Crystal record: AgAu2Al (P63/mmc)

AgAu2Al was derived from MgAu2Al (P63/mmc; itself a constructed crystal) by replacing Mg by Ag.

r2SCAN: meta-GGA DFT, gave the structure
HSE06: hybrid DFT, relaxed for itself
PBEsol: plane-wave DFT, relaxed for itself
PET-OMat-S: machine-learned potential, relaxed for itself

Computing times, on virtual CPUs of a shared AMD EPYC server
Method | k-points | One run
r2SCAN | 10×10×5 | 37 s on 1 CPU
PBEsol | 10×10×5 | 32 s on 1 CPU
r2SCAN+SOC | 10×10×5 | 52 s on 2 CPUs
HSE06 | 8×8×4 | 53 s on 6 CPUs
HISS+SOC | 8×8×4 | 3.1 min on 16 CPUs
PET-OMat-S | n/a | under 1 s on 1 CPU
One run is the wall time to compute the 8-atom cell from scratch, at fixed geometry with those k-points, plus any analysis of its bands, orbitals and charges, which differs between methods.

HSE06 tends to make a metal's bands too wide and its moments too large, so a GGA is often nearer to measurement. The density of states is a broadened average over interpolated bands, and can be 20% or more from the value at the Fermi level itself.

The crystal is hexagonal, P63/mmc (No. 194), with a = 4.351 Å, c = 8.730 Å. Its sites are Ag 2c (1/3, 2/3, 1/4); Al 2a (0, 0, 0); Au 4f (2/3, 1/3, 0.088).

At 0 K, PBEsol finds an imaginary vibration in a supercell of 256 atoms, which may only come from too few k-points, though HSE06 finds no imaginary vibration at the zone centre.

Property | r2SCAN | HSE06 | PBEsol | PET-OMat-S
Formation energy (eV/atom) | −0.189 | −0.194 | −0.203 | −0.209
Volume per atom (Å³) | 17.89 | 17.93 | 17.47 | 18.36
Bulk modulus (GPa) | n/a | 114 | 130 | 104
Density of states at E_F (states/eV per atom) | 0.33 | 0.28 | 0.33 | n/a
Shear modulus (GPa) | n/a | 37 | 34 | 22
Debye temperature from elasticity (K) | n/a | 221 | 213 | 173
Highest phonon at Γ (cm⁻¹) | n/a | 260 | 279 | 252

It has no band gap in r2SCAN. It has none in HSE06 or HISS+SOC either.